Relaxed surfaces of SrBi2Ta2O9 (I4/mmm)

Miller indices refer to the conventional cell with roughly a = 3.9 Å, c = 25.2 Å. A slab's termination, or an adsorbate's site, needn't be the most stable one. Unless it was free, the lattice is the bulk crystal's, which may come from another functional.

A (105) slab (12 Bi, 54 O, 6 Sr and 12 Ta atoms), relaxed in r2SCAN with the first 30 atoms held:
84
Lattice="7.8095 0 0 -1.9524 15.7317 0 0 0 24.5862" pbc="T T F"
O 0 7.251 9.515
O 3.905 7.251 9.515
O 0 4.543 9.861
O 3.905 4.543 9.861
O 0 1.687 10.092
O 3.905 1.687 10.092
O 1.952 14.511 10.28
O 5.857 14.511 10.28
O 1.952 8.748 10.699
O 5.857 8.748 10.699
Ta 0 8.919 10.834
Ta 3.905 8.919 10.834
Sr 1.952 6.04 11.046
Sr 5.857 6.04 11.046
Bi 0 15.469 11.038
Bi 3.905 15.469 11.038
Bi 1.952 12.342 11.053
Bi 5.857 12.342 11.053
Ta 0 3.161 11.257
Ta 3.905 3.161 11.257
O 1.952 3.331 11.392
O 5.857 3.331 11.392
O 0 13.3 11.811
O 3.905 13.3 11.811
O 0 10.392 12
O 3.905 10.392 12
O 0 7.537 12.23
O 3.905 7.537 12.23
O 0 4.828 12.577
O 3.905 4.828 12.577
O -0.014 9.805 6.363
O -0.03 6.892 6.772
O 3.882 7.108 6.834
O 0.058 0.996 7.13
O 3.718 1.103 7.211
O 0.039 3.884 7.225
O 3.868 3.984 7.257
O 2.123 11.196 7.282
O 5.677 11.236 7.296
Ta -0.027 11.192 7.524
O 0.022 13.077 7.501
Sr 1.805 8.268 7.556
Sr 5.941 8.255 7.593
Ta 3.889 11.343 7.953
Bi 5.825 14.823 7.995
Bi 1.848 14.858 7.982
Bi 1.258 2.372 8.064
Bi 5.029 2.442 8.096
Ta -0.038 5.597 8.08
Ta 3.859 5.744 8.106
O 5.838 5.748 8.329
O 1.926 5.777 8.337
O -0.045 15.526 8.877
O 3.875 15.602 8.875
O 3.909 9.845 8.998
O 3.859 12.69 9.137
O -0.001 10.304 9.192
O 3.905 1.775 12.899
O 5.9 15.119 12.958
O -0.004 2.232 13.092
O 5.887 12.209 13.216
O 1.997 12.284 13.215
O 1.979 6.3 13.756
O 5.877 6.332 13.764
Ta 0.045 6.333 13.985
Ta 3.943 6.481 14.011
Bi -1.124 9.635 13.995
Bi 2.647 9.707 14.028
Ta 0.017 0.737 14.139
Bi 0.103 12.952 14.109
Bi 3.937 12.988 14.096
Sr 2.1 3.813 14.542
Sr 5.773 3.822 14.504
Ta 3.93 0.887 14.568
O 1.936 14.734 14.59
O 6.039 0.844 14.795
O 1.784 0.884 14.812
O 0.039 8.094 14.834
O 3.866 8.195 14.865
O 0.185 10.976 14.881
O 3.847 11.083 14.962
O 0.023 4.971 15.26
O 3.936 5.188 15.322
O 3.924 2.276 15.728

A (105) slab (12 Bi, 54 O, 6 Sr and 12 Ta atoms), relaxed in r2SCAN with the first 27 atoms held:
84
Lattice="7.8095 0 0 -1.9524 15.7317 0 0 0 24.5862" pbc="T T F"
O -0.014 9.805 6.36
O -0.03 6.892 6.769
O 3.882 7.108 6.831
O 0.058 0.996 7.127
O 3.718 1.103 7.209
O 0.039 3.884 7.223
O 3.868 3.984 7.255
O 2.123 11.196 7.28
O 5.677 11.236 7.293
Ta -0.027 11.192 7.521
O 0.022 13.077 7.499
Sr 1.805 8.268 7.554
Sr 5.941 8.255 7.591
Ta 3.889 11.343 7.951
Bi 5.825 14.823 7.993
Bi 1.848 14.858 7.98
Bi 1.258 2.372 8.062
Bi 5.029 2.442 8.093
Ta -0.038 5.597 8.077
Ta 3.859 5.744 8.104
O 5.838 5.748 8.326
O 1.926 5.777 8.335
O -0.045 15.526 8.874
O 3.875 15.602 8.873
O 3.909 9.845 8.996
O 3.859 12.69 9.134
O -0.001 10.304 9.19
O -0.041 7.385 9.362
O 3.859 7.207 9.512
O 4.005 1.878 10.013
O 0.055 4.589 9.952
O 3.945 4.602 10.072
O 0.359 1.785 10.256
O 5.856 14.576 10.316
O 1.953 14.587 10.377
O 5.821 8.809 10.532
O 1.93 8.842 10.557
Ta -0.005 8.872 10.723
Ta 3.905 8.815 10.794
Sr 1.955 6.099 11.011
Bi 3.87 15.629 10.952
Bi -0.15 15.689 10.991
Sr 5.858 6.093 11.068
Bi 2.051 12.512 11.115
Bi 5.886 12.428 11.276
Ta 3.936 3.278 11.418
Ta 0.025 3.379 11.41
O 5.952 3.098 11.483
O 2.025 3.391 11.735
O 0.022 13.388 11.834
O 3.929 13.45 11.878
O 0.014 7.527 12.043
O 3.776 10.297 12.018
O 3.916 7.444 12.099
O -0.231 10.272 12.092
O -0.087 4.975 12.543
O 4.179 4.606 12.847
O 3.933 1.577 12.857
O -1.882 15.365 12.923
O 2.03 12.452 13.286
O 0.062 2.487 13.358
O 5.892 12.321 13.393
O 2.032 6.329 13.601
O 5.899 6.563 13.774
Ta 0.08 6.55 13.943
Bi -1.176 9.908 14.034
Bi 2.542 9.989 13.994
Ta 3.955 6.679 14.061
Bi 0.144 13.183 14.136
Ta 0.055 0.877 14.217
Bi 3.905 13.211 14.216
Ta 3.962 0.941 14.603
Sr 2.145 3.943 14.564
Sr 5.804 4.002 14.701
O 0.156 8.302 14.67
O 3.784 8.374 14.792
O 2.01 14.778 14.77
O 1.838 0.899 14.901
O 6.075 0.892 14.888
O 0.232 11.188 14.876
O 3.772 11.284 15.022
O 0.09 5.233 15.25
O 3.929 5.464 15.424
O 3.966 2.469 15.61

A (105) slab with H2O added as an adsorbate (12 Bi, 2 H, 55 O, 6 Sr and 12 Ta atoms), relaxed in r2SCAN with the first 27 atoms held:
87
Lattice="7.8095 0 0 -1.9524 15.7317 0 0 0 24.5862" pbc="T T F"
O -0.014 9.805 6.36
O -0.03 6.892 6.769
O 3.882 7.108 6.831
O 0.058 0.996 7.127
O 3.718 1.103 7.209
O 0.039 3.884 7.223
O 3.868 3.984 7.255
O 2.123 11.196 7.28
O 5.677 11.236 7.293
Ta -0.027 11.192 7.521
O 0.022 13.077 7.499
Sr 1.805 8.268 7.554
Sr 5.941 8.255 7.591
Ta 3.889 11.343 7.951
Bi 5.825 14.823 7.993
Bi 1.848 14.858 7.98
Bi 1.258 2.372 8.062
Bi 5.029 2.442 8.093
Ta -0.038 5.597 8.077
Ta 3.859 5.744 8.104
O 5.838 5.748 8.326
O 1.926 5.777 8.335
O -0.045 15.526 8.874
O 3.875 15.602 8.873
O 3.909 9.845 8.996
O 3.859 12.69 9.134
O -0.001 10.304 9.19
O -0.11 7.43 9.313
O 3.899 7.174 9.57
O 0.135 1.964 9.894
O 3.995 4.517 9.981
O -0.018 4.72 10.015
O 4.141 1.755 10.129
O 5.887 14.572 10.366
O 1.923 8.802 10.45
O 1.944 14.618 10.469
Ta 0.022 8.816 10.711
O 5.813 8.801 10.675
Ta 3.889 8.846 10.792
Bi 5.636 0.189 10.902
Sr 2.009 6.031 11.037
Bi -0.114 15.579 11.012
Sr 5.85 6.09 11.05
Bi 2.207 12.457 11.222
Ta 0.005 3.31 11.317
Bi 5.896 12.471 11.294
Ta 3.918 3.335 11.464
O 1.989 3.416 11.488
O 5.918 3.094 11.566
O 3.661 10.455 11.83
O 0.112 7.384 11.989
O 4.027 13.39 12.008
O -0.042 13.477 11.984
O -0.117 10.163 12.146
O 3.747 7.589 12.193
O 0.173 1.589 12.506
O -0.146 4.735 12.71
O 4.156 4.802 12.697
O 3.816 1.863 12.961
O 2.038 12.503 13.362
O 5.952 12.175 13.48
O 5.891 6.668 13.685
O 2.021 6.12 13.792
Ta 0.078 6.413 13.926
Ta 3.945 6.64 14.046
Bi -1.122 9.78 14.021
Bi 2.441 9.924 13.982
O -1.798 14.895 14.117
Ta 0.035 0.965 14.229
Bi 0.108 13.123 14.232
Bi 4.027 13.078 14.275
Sr 5.774 3.95 14.586
O 0.258 8.187 14.649
Ta 3.537 1.334 14.743
O 6.191 1.48 14.805
O 3.565 8.245 14.916
O 0.324 11.015 14.875
O 1.612 1.712 15.047
O 3.81 11.103 14.968
O 1.748 15.264 14.967
O -0.101 5.283 15.391
O 4.151 5.515 15.487
O 3.994 2.66 15.921
Sr 2.133 4.429 15.96
H 2.63 7.369 16.567
H 1.12 7.215 16.7
O 1.951 6.815 16.991

A (105) slab with H2O added as an adsorbate (12 Bi, 2 H, 55 O, 6 Sr and 12 Ta atoms), relaxed in r2SCAN with the first 27 atoms held:
87
Lattice="7.8095 0 0 -1.9524 15.7317 0 0 0 24.5862" pbc="T T F"
O -0.014 9.805 6.36
O -0.03 6.892 6.769
O 3.882 7.108 6.831
O 0.058 0.996 7.127
O 3.718 1.103 7.209
O 0.039 3.884 7.223
O 3.868 3.984 7.255
O 2.123 11.196 7.28
O 5.677 11.236 7.293
Ta -0.027 11.192 7.521
O 0.022 13.077 7.499
Sr 1.805 8.268 7.554
Sr 5.941 8.255 7.591
Ta 3.889 11.343 7.951
Bi 5.825 14.823 7.993
Bi 1.848 14.858 7.98
Bi 1.258 2.372 8.062
Bi 5.029 2.442 8.093
Ta -0.038 5.597 8.077
Ta 3.859 5.744 8.104
O 5.838 5.748 8.326
O 1.926 5.777 8.335
O -0.045 15.526 8.874
O 3.875 15.602 8.873
O 3.909 9.845 8.996
O 3.859 12.69 9.134
O -0.001 10.304 9.19
O 0.088 7.444 9.338
O 3.763 7.251 9.545
O 3.951 1.933 10.015
O -0.01 4.707 9.995
O 3.966 4.654 9.972
O 0.297 1.91 10.085
O 5.854 14.617 10.332
O 5.83 8.687 10.417
O 1.936 14.543 10.384
Ta -0.024 8.841 10.715
Ta 3.908 8.833 10.787
O 1.929 9.003 10.759
Sr 1.956 6.109 11.004
Bi -0.091 15.48 11.018
Bi 3.928 15.52 10.962
Sr 5.824 6.098 11.092
Bi 2.098 12.416 11.127
Ta -0.009 3.343 11.336
Ta 3.911 3.355 11.348
Bi 5.776 12.016 11.334
O 5.911 3.115 11.479
O 1.99 3.56 11.629
O 4.102 10.546 11.685
O 0.052 13.33 11.888
O 3.953 13.392 11.883
O -0.018 7.481 12.028
O -0.49 10.224 12.1
O 3.933 7.622 12.224
O 4.198 4.836 12.647
O -0.203 4.874 12.646
O 3.827 2.076 13.042
O 0.18 2.181 13.076
O 2.071 12.238 13.268
O 1.987 6.263 13.548
O 5.828 12.115 13.469
O -1.507 14.955 13.799
O 5.875 6.638 13.891
Ta 0.047 6.48 13.951
Ta 3.897 6.596 14.086
Bi 6.59 9.763 14.143
Bi 0.114 13.145 14.074
O 1.765 14.858 14.127
Bi 2.31 9.855 14.154
Bi 3.915 13.002 14.212
O 5.93 0.744 14.275
Sr 2.006 3.859 14.31
Ta 0.029 0.899 14.406
Ta 3.88 0.923 14.5
Sr 5.851 3.911 14.461
O 0.256 8.247 14.67
O 2.007 1.269 14.95
O 0.334 10.936 14.858
O 3.522 8.159 15.003
O 3.666 11.108 15.116
O 0.071 5.177 15.252
O 3.888 5.178 15.269
O 4.452 1.925 16.085
O 7.389 1.786 16.151
H 5.345 1.764 16.432
H 0.264 1.997 16.792

A (105) slab with H2O added as an adsorbate (12 Bi, 2 H, 55 O, 6 Sr and 12 Ta atoms), relaxed in r2SCAN with the first 27 atoms held:
87
Lattice="7.8095 0 0 -1.9524 15.7317 0 0 0 24.5862" pbc="T T F"
O -0.014 9.805 6.36
O -0.03 6.892 6.769
O 3.882 7.108 6.831
O 0.058 0.996 7.127
O 3.718 1.103 7.209
O 0.039 3.884 7.223
O 3.868 3.984 7.255
O 2.123 11.196 7.28
O 5.677 11.236 7.293
Ta -0.027 11.192 7.521
O 0.022 13.077 7.499
Sr 1.805 8.268 7.554
Sr 5.941 8.255 7.591
Ta 3.889 11.343 7.951
Bi 5.825 14.823 7.993
Bi 1.848 14.858 7.98
Bi 1.258 2.372 8.062
Bi 5.029 2.442 8.093
Ta -0.038 5.597 8.077
Ta 3.859 5.744 8.104
O 5.838 5.748 8.326
O 1.926 5.777 8.335
O -0.045 15.526 8.874
O 3.875 15.602 8.873
O 3.909 9.845 8.996
O 3.859 12.69 9.134
O -0.001 10.304 9.19
O -0.04 7.384 9.363
O 3.858 7.215 9.509
O 3.999 1.888 9.996
O 0.05 4.582 9.957
O 3.951 4.61 10.053
O 0.355 1.774 10.268
O 5.853 14.571 10.321
O 1.953 14.586 10.383
O 5.823 8.809 10.534
O 1.931 8.847 10.557
Ta -0.001 8.869 10.725
Ta 3.907 8.809 10.791
Sr 1.956 6.091 11.012
Bi 3.871 15.625 10.952
Bi -0.156 15.686 10.993
Sr 5.862 6.089 11.064
Bi 2.047 12.506 11.11
Bi 5.882 12.415 11.267
Ta 3.936 3.281 11.405
Ta 0.026 3.37 11.423
O 5.946 3.108 11.491
O 2.024 3.418 11.717
O 0.015 13.375 11.82
O 3.929 13.441 11.872
O 0.02 7.528 12.047
O 3.78 10.296 12.021
O 3.913 7.445 12.096
O -0.229 10.274 12.092
O -0.095 4.971 12.553
O 3.917 1.615 12.804
O 4.17 4.632 12.825
O -1.87 15.323 12.973
O 2.024 12.464 13.28
O 0.077 2.46 13.351
O 5.889 12.318 13.388
O 2.029 6.325 13.603
O 5.902 6.565 13.768
Ta 0.082 6.544 13.949
Bi -1.175 9.892 14.03
Bi 2.559 9.973 13.985
Ta 3.959 6.66 14.055
Bi 0.128 13.173 14.119
Bi 3.905 13.208 14.198
Ta 0.059 0.848 14.25
Sr 2.138 3.923 14.523
Ta 3.958 0.978 14.562
Sr 5.822 3.97 14.621
O 0.157 8.297 14.68
O 1.893 0.986 14.834
O 6.025 0.984 14.791
O 3.785 8.364 14.787
O 2.013 14.825 14.803
O 0.213 11.19 14.879
O 3.774 11.283 15.015
O 0.087 5.222 15.251
O 3.939 5.445 15.413
O 3.973 2.486 15.607
O -1.893 15.473 16.262
H 5.136 15.644 16.803
H -1.092 15.668 16.767

A (105) slab with H2O added as an adsorbate (12 Bi, 2 H, 55 O, 6 Sr and 12 Ta atoms), relaxed in r2SCAN with the first 27 atoms held:
87
Lattice="7.8095 0 0 -1.9524 15.7317 0 0 0 24.5862" pbc="T T F"
O -0.014 9.805 6.36
O -0.03 6.892 6.769
O 3.882 7.108 6.831
O 0.058 0.996 7.127
O 3.718 1.103 7.209
O 0.039 3.884 7.223
O 3.868 3.984 7.255
O 2.123 11.196 7.28
O 5.677 11.236 7.293
Ta -0.027 11.192 7.521
O 0.022 13.077 7.499
Sr 1.805 8.268 7.554
Sr 5.941 8.255 7.591
Ta 3.889 11.343 7.951
Bi 5.825 14.823 7.993
Bi 1.848 14.858 7.98
Bi 1.258 2.372 8.062
Bi 5.029 2.442 8.093
Ta -0.038 5.597 8.077
Ta 3.859 5.744 8.104
O 5.838 5.748 8.326
O 1.926 5.777 8.335
O -0.045 15.526 8.874
O 3.875 15.602 8.873
O 3.909 9.845 8.996
O 3.859 12.69 9.134
O -0.001 10.304 9.19
O -0.07 7.413 9.334
O 3.879 7.207 9.514
O 0.355 1.841 10.017
O 4.062 1.807 10.003
O 3.933 4.599 10.053
O 0.036 4.667 10.055
O 1.926 14.679 10.43
O 5.854 14.679 10.429
O 1.922 8.795 10.548
O 5.816 8.821 10.583
Ta -0.004 8.861 10.72
Ta 3.899 8.806 10.794
Bi 5.634 0.178 10.919
Bi 1.756 0.148 10.96
Sr 1.961 6.078 10.988
Sr 5.851 6.063 11.032
Bi 2.019 12.625 11.214
Bi 5.848 12.624 11.235
O 5.93 3.133 11.367
Ta 0.01 3.306 11.421
Ta 3.919 3.299 11.438
O 2.013 3.362 11.616
O 0.004 13.498 11.938
O 0 7.387 11.989
O 3.929 13.505 11.97
O 3.901 7.402 12.082
O -0.166 10.198 12.126
O 3.719 10.249 12.052
O 3.948 1.532 12.596
O 0.087 1.565 12.601
O 4.149 4.517 12.905
O -0.067 4.566 12.882
O 5.904 12.411 13.394
O 2.016 12.459 13.373
O 1.991 6.352 13.607
O 5.878 6.527 13.727
Ta 0.045 6.678 13.969
Ta 3.923 6.702 14.041
Bi 6.528 10.006 13.997
Bi 2.531 10.056 13.99
Bi 0.072 13.233 14.198
Bi 3.976 13.223 14.247
Ta 0.058 1.136 14.42
Ta 3.967 1.13 14.423
O 2.022 1.477 14.544
O 5.925 1.499 14.517
O 2.026 15.083 14.645
O 5.916 15.088 14.621
O 0.08 8.39 14.658
Sr 1.971 4.12 14.812
O 3.783 8.383 14.757
Sr 5.876 4.161 14.87
O 0.099 11.227 14.919
O 3.912 11.231 14.96
O 0.05 5.543 15.421
O 3.895 5.523 15.456
O 0.125 2.53 15.928
O 4.036 2.524 15.93
H 3.434 2.425 16.672
H 7.348 2.422 16.681

A (105) slab (12 Bi, 54 O, 6 Sr and 12 Ta atoms), relaxed in r2SCAN with the first 27 atoms held:
84
Lattice="7.8095 0 0 -1.9524 15.7317 0 0 0 24.5862" pbc="T T F"
O -0.014 9.805 6.36
O -0.03 6.892 6.769
O 3.882 7.108 6.831
O 0.058 0.996 7.127
O 3.718 1.103 7.209
O 0.039 3.884 7.223
O 3.868 3.984 7.255
O 2.123 11.196 7.28
O 5.677 11.236 7.293
Ta -0.027 11.192 7.521
O 0.022 13.077 7.499
Sr 1.805 8.268 7.554
Sr 5.941 8.255 7.591
Ta 3.889 11.343 7.951
Bi 5.825 14.823 7.993
Bi 1.848 14.858 7.98
Bi 1.258 2.372 8.062
Bi 5.029 2.442 8.093
Ta -0.038 5.597 8.077
Ta 3.859 5.744 8.104
O 5.838 5.748 8.326
O 1.926 5.777 8.335
O -0.045 15.526 8.874
O 3.875 15.602 8.873
O 3.909 9.845 8.996
O 3.859 12.69 9.134
O -0.001 10.304 9.19
O -0.082 7.415 9.331
O 3.892 7.198 9.519
O 0.332 1.865 9.977
O 0.041 4.689 10.027
O 4.084 1.771 10.076
O 3.931 4.572 10.059
O 1.921 14.659 10.439
O 5.859 14.661 10.414
O 1.925 8.783 10.525
O 5.82 8.829 10.602
Ta 0.003 8.845 10.721
Ta 3.9 8.826 10.792
Bi 5.617 0.183 10.911
Bi 1.76 0.093 10.956
Sr 1.985 6.076 11.004
Sr 5.843 6.07 11.04
Bi 2.043 12.601 11.223
Bi 5.86 12.588 11.271
O 5.93 3.153 11.383
Ta 0.015 3.339 11.376
Ta 3.924 3.312 11.486
O 2.01 3.336 11.614
O 0.022 7.378 11.995
O 3.691 10.283 12.02
O -0.005 13.489 11.96
O 3.949 13.465 11.986
O 3.895 7.433 12.085
O -0.141 10.178 12.138
O 0.045 1.554 12.488
O 3.964 1.666 12.827
O -0.068 4.62 12.811
O 4.141 4.61 12.883
O 5.913 12.288 13.428
O 2.016 12.51 13.38
O 2.017 6.321 13.639
O 5.894 6.541 13.731
Ta 0.068 6.597 13.963
Ta 3.944 6.73 14.038
Bi 6.568 9.948 14.008
Bi 2.499 10.037 13.996
O 5.956 14.927 14.065
Ta 0.056 0.975 14.218
Bi 0.078 13.193 14.225
Bi 3.97 13.193 14.263
Ta 3.978 1.243 14.663
O 0.126 8.311 14.663
O 3.783 8.417 14.74
O 1.773 1.543 14.797
O 6.126 1.503 14.794
Sr 5.792 4.162 14.912
O 0.161 11.165 14.912
Sr 2.119 4.141 14.988
O 3.853 11.223 14.986
O 1.99 15.186 15.019
O 0.052 5.405 15.396
O 3.948 5.617 15.5
O 3.963 2.682 15.804

A (105) slab with NH3 added as an adsorbate (12 Bi, 3 H, 1 N, 54 O, 6 Sr and 12 Ta atoms), relaxed in r2SCAN with the first 27 atoms held:
88
Lattice="7.8095 0 0 -1.9524 15.7317 0 0 0 24.5862" pbc="T T F"
O -0.014 9.805 6.36
O -0.03 6.892 6.769
O 3.882 7.108 6.831
O 0.058 0.996 7.127
O 3.718 1.103 7.209
O 0.039 3.884 7.223
O 3.868 3.984 7.255
O 2.123 11.196 7.28
O 5.677 11.236 7.293
Ta -0.027 11.192 7.521
O 0.022 13.077 7.499
Sr 1.805 8.268 7.554
Sr 5.941 8.255 7.591
Ta 3.889 11.343 7.951
Bi 5.825 14.823 7.993
Bi 1.848 14.858 7.98
Bi 1.258 2.372 8.062
Bi 5.029 2.442 8.093
Ta -0.038 5.597 8.077
Ta 3.859 5.744 8.104
O 5.838 5.748 8.326
O 1.926 5.777 8.335
O -0.045 15.526 8.874
O 3.875 15.602 8.873
O 3.909 9.845 8.996
O 3.859 12.69 9.134
O -0.001 10.304 9.19
O -0.07 7.462 9.315
O 3.877 7.213 9.55
O -0.011 2.063 9.84
O 3.97 4.58 10.04
O 0.005 4.803 10.042
O 4.281 1.803 10.131
O 1.919 14.594 10.425
O 5.87 14.566 10.358
O 1.926 8.836 10.578
O 5.821 8.814 10.612
Ta 0.003 8.846 10.716
Ta 3.897 8.875 10.802
Bi 5.673 0.09 10.908
Sr 5.825 6.123 11.006
Bi -0.086 15.5 11.017
Sr 2.006 6.072 11.09
Bi 2.209 12.342 11.228
Ta 0.004 3.357 11.302
Bi 5.799 12.434 11.287
O 2.001 3.195 11.358
Ta 3.907 3.319 11.455
O 5.925 3.427 11.697
O 3.786 10.566 11.7
O 0.025 7.405 12.01
O -0.062 13.422 11.954
O 3.944 13.42 11.97
O -0.188 10.208 12.135
O 3.883 7.57 12.177
O 0.043 1.622 12.463
O 0.253 4.697 12.771
O 3.964 1.699 12.85
O 3.818 4.649 12.864
O 1.996 12.422 13.373
O 5.868 12.174 13.476
O 5.875 6.409 13.625
O 2.021 6.521 13.805
Ta 0.043 6.524 13.945
O 5.935 14.868 13.855
Bi 6.503 9.892 13.951
Ta 0.045 0.906 14.135
Ta 3.965 6.762 14.099
Bi 0.028 13.122 14.166
Bi 3.86 13.202 14.302
Bi 2.328 9.978 14.419
Ta 3.843 1.159 14.632
Sr 5.757 4.024 14.63
O -0.026 8.241 14.729
O 1.793 1.4 14.789
O 6.168 1.389 14.783
Sr 2.131 4.131 14.867
O 3.945 8.412 14.912
O 0.156 11.06 14.919
O 2.05 15.064 14.904
O -0.006 5.306 15.349
O 3.61 11.344 15.292
O 3.999 5.551 15.482
O 3.991 2.609 15.735
H 0.985 8.752 16.521
N 1.815 9.333 16.627
H 2.597 8.797 16.987
H 1.621 10.132 17.217

A (105) slab with NH3 added as an adsorbate (12 Bi, 3 H, 1 N, 54 O, 6 Sr and 12 Ta atoms), relaxed in r2SCAN with the first 27 atoms held:
88
Lattice="7.8095 0 0 -1.9524 15.7317 0 0 0 24.5862" pbc="T T F"
O -0.014 9.805 6.36
O -0.03 6.892 6.769
O 3.882 7.108 6.831
O 0.058 0.996 7.127
O 3.718 1.103 7.209
O 0.039 3.884 7.223
O 3.868 3.984 7.255
O 2.123 11.196 7.28
O 5.677 11.236 7.293
Ta -0.027 11.192 7.521
O 0.022 13.077 7.499
Sr 1.805 8.268 7.554
Sr 5.941 8.255 7.591
Ta 3.889 11.343 7.951
Bi 5.825 14.823 7.993
Bi 1.848 14.858 7.98
Bi 1.258 2.372 8.062
Bi 5.029 2.442 8.093
Ta -0.038 5.597 8.077
Ta 3.859 5.744 8.104
O 5.838 5.748 8.326
O 1.926 5.777 8.335
O -0.045 15.526 8.874
O 3.875 15.602 8.873
O 3.909 9.845 8.996
O 3.859 12.69 9.134
O -0.001 10.304 9.19
O 0.06 7.466 9.316
O 3.809 7.219 9.552
O 0.009 2.046 9.87
O 3.972 4.591 10.033
O -0.009 4.804 10.033
O 4.257 1.821 10.115
O 5.822 14.637 10.346
O 1.92 14.574 10.414
O 5.841 8.697 10.471
Ta -0.001 8.838 10.715
O 1.947 8.968 10.722
Ta 3.92 8.855 10.792
Bi 3.823 15.728 10.918
Sr 5.815 6.101 11.041
Bi -0.131 15.492 11.019
Sr 2 6.067 11.086
Bi 2.042 12.47 11.196
Ta 0.003 3.366 11.296
Bi 5.653 12.207 11.329
O 1.995 3.23 11.374
Ta 3.909 3.303 11.422
O 5.923 3.415 11.693
O 4.105 10.542 11.708
O 0.023 13.399 11.923
O 0.016 7.425 12.018
O 3.892 13.413 11.953
O -0.377 10.213 12.103
O 3.925 7.57 12.184
O 0.066 1.716 12.555
O 0.225 4.739 12.747
O 3.839 4.656 12.842
O 3.933 1.711 12.874
O 1.98 12.38 13.366
O 5.849 12.149 13.483
O 5.878 6.414 13.654
O 5.95 14.862 13.682
O 2.02 6.513 13.786
Ta 0.043 6.504 13.951
Bi 6.457 9.859 13.998
Ta 3.958 6.748 14.106
Bi 0.006 13.105 14.138
Ta 0.049 0.858 14.152
Bi 3.793 13.207 14.305
Bi 2.292 9.973 14.435
Ta 3.88 1.104 14.625
Sr 5.749 3.996 14.588
O -0.015 8.234 14.732
O 1.8 1.284 14.833
O 6.13 1.266 14.792
Sr 2.141 4.081 14.772
O 2.044 14.973 14.826
O 3.928 8.386 14.941
O 0.157 11.037 14.899
O 0.007 5.266 15.337
O 3.543 11.361 15.32
O 3.988 5.51 15.467
O 3.986 2.568 15.713
H 1.005 8.658 16.47
N 1.811 9.268 16.614
H 2.612 8.741 16.947
H 1.581 10.021 17.25

A (105) slab with NH3 added as an adsorbate (12 Bi, 3 H, 1 N, 54 O, 6 Sr and 12 Ta atoms), relaxed in r2SCAN with the first 27 atoms held:
88
Lattice="7.8095 0 0 -1.9524 15.7317 0 0 0 24.5862" pbc="T T F"
O -0.014 9.805 6.36
O -0.03 6.892 6.769
O 3.882 7.108 6.831
O 0.058 0.996 7.127
O 3.718 1.103 7.209
O 0.039 3.884 7.223
O 3.868 3.984 7.255
O 2.123 11.196 7.28
O 5.677 11.236 7.293
Ta -0.027 11.192 7.521
O 0.022 13.077 7.499
Sr 1.805 8.268 7.554
Sr 5.941 8.255 7.591
Ta 3.889 11.343 7.951
Bi 5.825 14.823 7.993
Bi 1.848 14.858 7.98
Bi 1.258 2.372 8.062
Bi 5.029 2.442 8.093
Ta -0.038 5.597 8.077
Ta 3.859 5.744 8.104
O 5.838 5.748 8.326
O 1.926 5.777 8.335
O -0.045 15.526 8.874
O 3.875 15.602 8.873
O 3.909 9.845 8.996
O 3.859 12.69 9.134
O -0.001 10.304 9.19
O 0.089 7.426 9.357
O 3.784 7.239 9.534
O 3.978 1.939 9.996
O 0.018 4.676 9.986
O 3.944 4.645 10.059
O 0.302 1.891 10.177
O 5.843 14.604 10.282
O 5.843 8.679 10.427
O 1.933 14.533 10.362
Ta -0.015 8.859 10.711
O 1.945 8.993 10.733
Ta 3.915 8.842 10.79
Sr 1.965 6.115 11.041
Bi -0.126 15.526 11.006
Bi 3.931 15.527 10.954
Sr 5.829 6.097 11.115
Bi 2.035 12.456 11.14
Bi 5.721 12.108 11.331
Ta 3.917 3.3 11.39
Ta 0.01 3.38 11.372
O 5.924 3.156 11.526
O 2.001 3.451 11.716
O 4.151 10.517 11.718
O 0.057 13.374 11.889
O 3.895 13.403 11.885
O 0.004 7.55 12.065
O -0.448 10.281 12.07
O 3.938 7.564 12.185
O -0.109 4.99 12.589
O 4.136 4.681 12.814
O 3.888 1.658 12.885
O -1.886 15.283 12.979
O 0.067 2.44 13.292
O 2.014 12.361 13.332
O 5.838 12.196 13.457
O 2.018 6.371 13.643
O 5.884 6.593 13.819
Ta 0.06 6.52 13.953
Bi 6.509 9.869 14.027
Ta 3.94 6.696 14.113
Bi 0.098 13.155 14.092
Ta 0.043 0.858 14.204
Bi 3.819 13.194 14.269
Bi 2.312 9.963 14.443
Sr 2.14 3.933 14.497
Ta 3.935 0.95 14.596
Sr 5.792 3.973 14.589
O 0.119 8.297 14.717
O 1.989 14.767 14.715
O 1.819 0.895 14.912
O 6.058 0.899 14.866
O 0.178 11.107 14.884
O 3.771 8.318 14.987
O 0.077 5.217 15.27
O 3.592 11.378 15.303
O 3.925 5.414 15.42
O 3.955 2.452 15.63
H 1.005 8.814 16.575
N 1.802 9.439 16.672
H 2.603 8.947 17.051
H 1.565 10.246 17.233
